Relaxed crystal structures

CdGa2SiN4 (I-42m), relaxed in HSE06:
{"group": "I-42m", "cell": {"a": 4.646, "c": 8.56}, "sites": [["Cd", "2a", 0, 0, 0], ["Si", "2b", 0, 0, 0.5], ["Ga", "4d", 0, 0.5, 0.25], ["N", "8i", 0.2915, 0.2915, 0.1273]]}

MgGa4N4 (R-3m), relaxed in HSE06:
{"group": "R-3m", "cell": {"a": 3.121, "c": 37.054}, "sites": [["Mg", "3a", 0, 0, 0], ["Ga", "6c", 0, 0, 0.2721], ["Ga", "6c", 0, 0, 0.4666], ["N", "6c", 0, 0, 0.3703], ["N", "6c", 0, 0, 0.2218]]}

MgZnGa4N4 (P-3m1), relaxed in HSE06:
{"group": "P-3m1", "cell": {"a": 3.077, "c": 14.202}, "sites": [["Mg", "1a", 0, 0, 0], ["Zn", "1b", 0, 0, 0.5], ["Ga", "2d", "1/3", "2/3", 0.6636], ["Ga", "2d", "1/3", "2/3", 0.8379], ["N", "2d", "1/3", "2/3", 0.0961], ["N", "2d", "1/3", "2/3", 0.4014]]}

Mg2Ga3AlN4 (P3m1), relaxed in HSE06:
{"group": "P3m1", "cell": {"a": 3.058, "c": 14.186}, "sites": [["Mg", "1a", 0, 0, 0], ["N", "1b", "1/3", "2/3", 0.102], ["Al", "1c", "2/3", "1/3", 0.1603], ["Ga", "1c", "2/3", "1/3", 0.3387], ["N", "1b", "1/3", "2/3", 0.4075], ["Mg", "1a", 0, 0, 0.5003], ["N", "1c", "2/3", "1/3", 0.6001], ["Ga", "1b", "1/3", "2/3", 0.6642], ["Ga", "1b", "1/3", "2/3", 0.8385], ["N", "1c", "2/3", "1/3", 0.9071]]}

MgGa3N3 (P3m1), relaxed in HSE06:
{"group": "P3m1", "cell": {"a": 3.107, "c": 9.705}, "sites": [["Mg", "1a", 0, 0, 0], ["N", "1b", "1/3", "2/3", 0.15], ["Ga", "1c", "2/3", "1/3", 0.2376], ["N", "1c", "2/3", "1/3", 0.432], ["Ga", "1b", "1/3", "2/3", 0.5111], ["Ga", "1b", "1/3", "2/3", 0.7664], ["N", "1c", "2/3", "1/3", 0.8675]]}
